Relaxed structures from a DFT study of Zn(hfac) adsorbed on Rh(111)

They can include metastable forms and reference structures, such as a clean host or a free molecule. Learned potentials proposed many of the starting structures, and made any amorphous part.

A slab (C5F6HO2Rh100Zn), relaxed in rev-vdW-DF2 with the first 50 atoms held:
115
Lattice="13.4753 0 0 -6.7377 11.67 0 0 0 25" pbc="T T F"
Rh 0 1.556 6
Rh 2.695 1.556 6
Rh 5.39 1.556 6
Rh 8.085 1.556 6
Rh 10.78 1.556 6
Rh -1.347 3.89 6
Rh 1.348 3.89 6
Rh 4.043 3.89 6
Rh 6.738 3.89 6
Rh 9.433 3.89 6
Rh -2.695 6.224 6
Rh 0 6.224 6
Rh 2.695 6.224 6
Rh 5.39 6.224 6
Rh 8.085 6.224 6
Rh -4.043 8.558 6
Rh -1.347 8.558 6
Rh 1.348 8.558 6
Rh 4.043 8.558 6
Rh 6.738 8.558 6
Rh -5.39 10.892 6
Rh -2.695 10.892 6
Rh 0 10.892 6
Rh 2.695 10.892 6
Rh 5.39 10.892 6
Rh 1.348 0.778 8.2
Rh 4.043 0.778 8.2
Rh 6.738 0.778 8.2
Rh 9.433 0.778 8.2
Rh 12.128 0.778 8.2
Rh 0 3.112 8.2
Rh 2.695 3.112 8.2
Rh 5.39 3.112 8.2
Rh 8.085 3.112 8.2
Rh 10.78 3.112 8.2
Rh -1.347 5.446 8.2
Rh 1.348 5.446 8.2
Rh 4.043 5.446 8.2
Rh 6.738 5.446 8.2
Rh 9.433 5.446 8.2
Rh -2.695 7.78 8.2
Rh 0 7.78 8.2
Rh 2.695 7.78 8.2
Rh 5.39 7.78 8.2
Rh 8.085 7.78 8.2
Rh -4.043 10.114 8.2
Rh -1.347 10.114 8.2
Rh 1.348 10.114 8.2
Rh 4.043 10.114 8.2
Rh 6.738 10.114 8.2
Rh 6.744 7.002 10.347
Rh 0 0.003 10.366
Rh 8.087 0.004 10.361
Rh 10.784 0.009 10.361
Rh -1.35 2.343 10.365
Rh 1.343 2.336 10.36
Rh 4.041 2.334 10.358
Rh 6.74 2.336 10.358
Rh 9.435 2.344 10.374
Rh -0.012 4.663 10.371
Rh 2.69 4.668 10.361
Rh 5.397 4.668 10.361
Rh 8.104 4.663 10.387
Rh 10.777 4.658 10.366
Rh -4.024 6.993 10.401
Rh -1.347 7 10.352
Rh 1.342 6.997 10.362
Rh 4.045 7.002 10.356
Rh -5.385 9.332 10.364
Rh -2.7 9.33 10.369
Rh -0.003 9.334 10.358
Rh 2.699 9.337 10.356
Rh 5.399 9.334 10.364
Rh -4.044 11.668 10.361
Rh -1.35 11.668 10.361
Rh 5.383 1.549 12.527
Rh 8.075 1.538 12.529
Rh 10.784 1.53 12.518
Rh 0.003 1.561 12.531
Rh 2.696 1.557 12.527
Rh 1.355 3.884 12.527
Rh 4.039 3.888 12.528
Rh 6.714 3.88 12.531
Rh -2.631 6.227 12.528
Rh 0.035 6.248 12.525
Rh 2.706 6.225 12.526
Rh 5.387 6.227 12.526
Rh 8.038 6.207 12.515
Rh -1.328 8.587 12.524
Rh 1.364 8.567 12.527
Rh 4.046 8.558 12.529
Rh 6.735 8.558 12.534
Rh -5.39 10.892 12.535
Rh -2.696 10.895 12.535
Rh 0.007 10.894 12.528
Rh 2.7 10.883 12.528
Rh 5.392 10.889 12.531
Rh -1.351 3.903 12.648
Rh -4.042 8.584 12.597
Rh 9.405 3.852 12.686
O -2.089 5.89 14.534
C -1.973 4.523 14.595
Zn 9.424 6.999 14.563
C 10.224 3.756 14.722
H 10.372 2.691 14.935
C 9.05 4.289 15.35
F 0.252 4.753 15.486
F 8.247 2.005 15.568
F 6.766 3.616 15.627
O 8.758 5.494 15.643
F -0.719 2.801 15.708
C -0.938 4.14 15.666
C 8.036 3.288 15.954
F -1.392 4.505 16.897
F 8.139 3.327 17.3

A slab (C5F6HO2Rh100Zn), relaxed in rev-vdW-DF2 with the first 50 atoms held:
115
Lattice="13.4753 0 0 -6.7377 11.67 0 0 0 25" pbc="T T F"
Rh 0 1.556 6
Rh 2.695 1.556 6
Rh 5.39 1.556 6
Rh 8.085 1.556 6
Rh 10.78 1.556 6
Rh -1.347 3.89 6
Rh 1.348 3.89 6
Rh 4.043 3.89 6
Rh 6.738 3.89 6
Rh 9.433 3.89 6
Rh -2.695 6.224 6
Rh 0 6.224 6
Rh 2.695 6.224 6
Rh 5.39 6.224 6
Rh 8.085 6.224 6
Rh -4.043 8.558 6
Rh -1.347 8.558 6
Rh 1.348 8.558 6
Rh 4.043 8.558 6
Rh 6.738 8.558 6
Rh -5.39 10.892 6
Rh -2.695 10.892 6
Rh 0 10.892 6
Rh 2.695 10.892 6
Rh 5.39 10.892 6
Rh 1.348 0.778 8.2
Rh 4.043 0.778 8.2
Rh 6.738 0.778 8.2
Rh 9.433 0.778 8.2
Rh 12.128 0.778 8.2
Rh 0 3.112 8.2
Rh 2.695 3.112 8.2
Rh 5.39 3.112 8.2
Rh 8.085 3.112 8.2
Rh 10.78 3.112 8.2
Rh -1.347 5.446 8.2
Rh 1.348 5.446 8.2
Rh 4.043 5.446 8.2
Rh 6.738 5.446 8.2
Rh 9.433 5.446 8.2
Rh -2.695 7.78 8.2
Rh 0 7.78 8.2
Rh 2.695 7.78 8.2
Rh 5.39 7.78 8.2
Rh 8.085 7.78 8.2
Rh -4.043 10.114 8.2
Rh -1.347 10.114 8.2
Rh 1.348 10.114 8.2
Rh 4.043 10.114 8.2
Rh 6.738 10.114 8.2
Rh 9.431 6.998 10.341
Rh 1.347 2.331 10.354
Rh 4.04 2.329 10.356
Rh 6.732 2.326 10.355
Rh 9.43 2.328 10.355
Rh 12.128 2.331 10.358
Rh -2.695 4.671 10.357
Rh 0 4.671 10.359
Rh 2.697 4.67 10.355
Rh 5.395 4.674 10.357
Rh 8.083 4.672 10.359
Rh -1.351 7.005 10.362
Rh 1.348 7.004 10.36
Rh 4.048 7.006 10.36
Rh 6.739 7.02 10.376
Rh -5.396 9.348 10.367
Rh -2.712 9.33 10.409
Rh -0.005 9.336 10.363
Rh 2.699 9.335 10.365
Rh 5.403 9.335 10.368
Rh -1.378 11.647 10.399
Rh -6.725 11.662 10.377
Rh -4.056 11.663 10.384
Rh 1.337 11.66 10.362
Rh 4.049 11.663 10.363
Rh -0.016 1.584 12.523
Rh 2.705 1.612 12.515
Rh 5.402 1.564 12.529
Rh 8.089 1.552 12.527
Rh 10.775 1.556 12.527
Rh -1.348 3.886 12.527
Rh 1.349 3.907 12.521
Rh 4.053 3.905 12.523
Rh 6.736 3.875 12.524
Rh 9.435 3.869 12.525
Rh -2.678 6.191 12.525
Rh 0.008 6.22 12.53
Rh 2.702 6.225 12.526
Rh 5.386 6.223 12.53
Rh 8.086 6.17 12.52
Rh -4.077 8.475 12.492
Rh 1.362 8.557 12.533
Rh 4.056 8.552 12.533
Rh 0.012 10.891 12.536
Rh 2.697 10.893 12.53
Rh 5.369 10.899 12.521
Rh -1.295 8.537 12.566
Rh -2.704 10.924 12.616
Rh 6.763 8.552 12.681
Rh -5.408 10.962 12.725
O -4.578 8.108 14.539
C 7.665 8.722 14.621
Zn -2.617 8.89 14.608
C -5.822 10.194 14.706
O -3.369 10.765 14.766
C -4.684 11.084 14.764
H 6.727 10.611 15.11
F 2.692 1.68 15.267
F 0.572 1.179 15.504
F 6.713 6.706 15.516
C 1.831 0.683 15.6
C 6.814 8.039 15.701
F 5.561 8.553 15.764
F 2.05 0.398 16.905
F 7.384 8.228 16.925

A slab (C5F6HO2Rh100Zn), relaxed in rev-vdW-DF2 with the first 50 atoms held:
115
Lattice="13.4753 0 0 -6.7377 11.67 0 0 0 25" pbc="T T F"
Rh 0 1.556 6
Rh 2.695 1.556 6
Rh 5.39 1.556 6
Rh 8.085 1.556 6
Rh 10.78 1.556 6
Rh -1.347 3.89 6
Rh 1.348 3.89 6
Rh 4.043 3.89 6
Rh 6.738 3.89 6
Rh 9.433 3.89 6
Rh -2.695 6.224 6
Rh 0 6.224 6
Rh 2.695 6.224 6
Rh 5.39 6.224 6
Rh 8.085 6.224 6
Rh -4.043 8.558 6
Rh -1.347 8.558 6
Rh 1.348 8.558 6
Rh 4.043 8.558 6
Rh 6.738 8.558 6
Rh -5.39 10.892 6
Rh -2.695 10.892 6
Rh 0 10.892 6
Rh 2.695 10.892 6
Rh 5.39 10.892 6
Rh 1.348 0.778 8.2
Rh 4.043 0.778 8.2
Rh 6.738 0.778 8.2
Rh 9.433 0.778 8.2
Rh 12.128 0.778 8.2
Rh 0 3.112 8.2
Rh 2.695 3.112 8.2
Rh 5.39 3.112 8.2
Rh 8.085 3.112 8.2
Rh 10.78 3.112 8.2
Rh -1.347 5.446 8.2
Rh 1.348 5.446 8.2
Rh 4.043 5.446 8.2
Rh 6.738 5.446 8.2
Rh 9.433 5.446 8.2
Rh -2.695 7.78 8.2
Rh 0 7.78 8.2
Rh 2.695 7.78 8.2
Rh 5.39 7.78 8.2
Rh 8.085 7.78 8.2
Rh -4.043 10.114 8.2
Rh -1.347 10.114 8.2
Rh 1.348 10.114 8.2
Rh 4.043 10.114 8.2
Rh 6.738 10.114 8.2
Rh 1.34 2.338 10.336
Rh 8.08 0.001 10.356
Rh 10.783 0.001 10.355
Rh 4.05 2.331 10.376
Rh 6.713 2.321 10.397
Rh 9.426 2.333 10.355
Rh 12.125 2.335 10.357
Rh -2.697 4.669 10.358
Rh 0.005 4.665 10.366
Rh 2.695 4.665 10.362
Rh 5.388 4.663 10.363
Rh 8.076 4.662 10.362
Rh -4.041 7.007 10.361
Rh -1.349 7.006 10.361
Rh 1.349 6.999 10.36
Rh 4.043 6.999 10.361
Rh 6.738 7.001 10.361
Rh -5.388 9.336 10.358
Rh -0.003 9.337 10.356
Rh 2.696 9.335 10.355
Rh 5.392 9.335 10.36
Rh -2.697 9.353 10.387
Rh -6.727 11.666 10.37
Rh -4.032 11.661 10.358
Rh -1.368 11.658 10.395
Rh 2.637 1.542 12.45
Rh -0.015 1.564 12.523
Rh 8.104 1.563 12.524
Rh 10.779 1.555 12.527
Rh -1.35 3.889 12.53
Rh 1.342 3.891 12.541
Rh 6.749 3.904 12.535
Rh 9.439 3.892 12.529
Rh -2.692 6.217 12.529
Rh 0 6.223 12.53
Rh 2.696 6.224 12.533
Rh 5.396 6.229 12.533
Rh 8.09 6.227 12.531
Rh -4.048 8.54 12.527
Rh -1.339 8.538 12.528
Rh 1.359 8.548 12.522
Rh 4.045 8.559 12.528
Rh 6.736 8.553 12.53
Rh 0.038 10.874 12.51
Rh 2.709 10.889 12.52
Rh 5.389 10.888 12.526
Rh 5.409 1.552 12.614
Rh 4.056 3.933 12.568
Rh -5.398 10.892 12.555
Rh -2.689 10.892 12.811
Zn 3.529 2.598 14.582
O 5.035 1.118 14.747
C -2.056 11.486 14.77
C -3.433 11.011 14.911
H -3.543 9.958 15.182
F 0.241 10.911 15.226
C 2.249 0.168 15.422
F -1.25 9.329 15.509
O 2.257 1.423 15.592
C -1.044 10.667 15.589
F 7.659 9.84 15.749
F 13.37 0.1 15.849
C -5.685 11.137 16.11
F -1.155 11.011 16.894
F -5.487 11.166 17.451

A slab (C5F6HO2Rh100Zn), relaxed in rev-vdW-DF2 with the first 50 atoms held:
115
Lattice="13.4753 0 0 -6.7377 11.67 0 0 0 25" pbc="T T F"
Rh 0 1.556 6
Rh 2.695 1.556 6
Rh 5.39 1.556 6
Rh 8.085 1.556 6
Rh 10.78 1.556 6
Rh -1.347 3.89 6
Rh 1.348 3.89 6
Rh 4.043 3.89 6
Rh 6.738 3.89 6
Rh 9.433 3.89 6
Rh -2.695 6.224 6
Rh 0 6.224 6
Rh 2.695 6.224 6
Rh 5.39 6.224 6
Rh 8.085 6.224 6
Rh -4.043 8.558 6
Rh -1.347 8.558 6
Rh 1.348 8.558 6
Rh 4.043 8.558 6
Rh 6.738 8.558 6
Rh -5.39 10.892 6
Rh -2.695 10.892 6
Rh 0 10.892 6
Rh 2.695 10.892 6
Rh 5.39 10.892 6
Rh 1.348 0.778 8.2
Rh 4.043 0.778 8.2
Rh 6.738 0.778 8.2
Rh 9.433 0.778 8.2
Rh 12.128 0.778 8.2
Rh 0 3.112 8.2
Rh 2.695 3.112 8.2
Rh 5.39 3.112 8.2
Rh 8.085 3.112 8.2
Rh 10.78 3.112 8.2
Rh -1.347 5.446 8.2
Rh 1.348 5.446 8.2
Rh 4.043 5.446 8.2
Rh 6.738 5.446 8.2
Rh 9.433 5.446 8.2
Rh -2.695 7.78 8.2
Rh 0 7.78 8.2
Rh 2.695 7.78 8.2
Rh 5.39 7.78 8.2
Rh 8.085 7.78 8.2
Rh -4.043 10.114 8.2
Rh -1.347 10.114 8.2
Rh 1.348 10.114 8.2
Rh 4.043 10.114 8.2
Rh 6.738 10.114 8.2
Rh 8.08 0 10.344
Rh 10.778 0 10.356
Rh 1.351 2.332 10.36
Rh 4.047 2.329 10.369
Rh 6.733 2.33 10.363
Rh 9.423 2.332 10.363
Rh 12.124 2.335 10.356
Rh -2.698 4.678 10.362
Rh -0.001 4.672 10.361
Rh 2.697 4.666 10.361
Rh 5.392 4.666 10.361
Rh 8.086 4.671 10.366
Rh -4.039 7.012 10.365
Rh -1.35 7.012 10.375
Rh 1.345 7.005 10.358
Rh 4.044 7.002 10.359
Rh 6.742 7.004 10.359
Rh -5.378 9.331 10.37
Rh -2.691 9.326 10.365
Rh -0.019 9.332 10.389
Rh 2.689 9.334 10.359
Rh 5.394 9.337 10.362
Rh -6.733 11.665 10.364
Rh -4.043 11.667 10.352
Rh -1.366 11.661 10.4
Rh -0.012 1.565 12.528
Rh 2.681 1.582 12.525
Rh 8.094 1.558 12.533
Rh 10.782 1.556 12.528
Rh -1.348 3.883 12.529
Rh 1.345 3.892 12.528
Rh 4.047 3.893 12.532
Rh 6.743 3.891 12.536
Rh 9.433 3.887 12.531
Rh -2.701 6.197 12.518
Rh 0.012 6.208 12.526
Rh 2.706 6.218 12.526
Rh 5.393 6.224 12.528
Rh 8.085 6.228 12.534
Rh 1.373 8.551 12.528
Rh 4.05 8.556 12.528
Rh 6.733 8.55 12.527
Rh -5.421 10.913 12.524
Rh -2.755 10.893 12.529
Rh 0.05 10.881 12.514
Rh 2.702 10.895 12.526
Rh 5.382 10.893 12.526
Rh 5.396 1.583 12.597
Rh -1.318 8.521 12.684
Rh -4.038 8.571 12.654
O -3.293 10.562 14.538
Zn 5.398 0.001 14.564
C -3.414 9.196 14.598
C -2.138 8.426 14.724
H -2.286 7.361 14.938
C -0.96 8.959 15.342
F 7.837 9.433 15.49
F -0.157 6.673 15.554
F 1.325 8.282 15.615
O -0.662 10.163 15.633
F 8.802 7.478 15.709
C -4.449 8.815 15.669
C 0.055 7.955 15.942
F -3.995 9.178 16.9
F -0.047 7.99 17.288
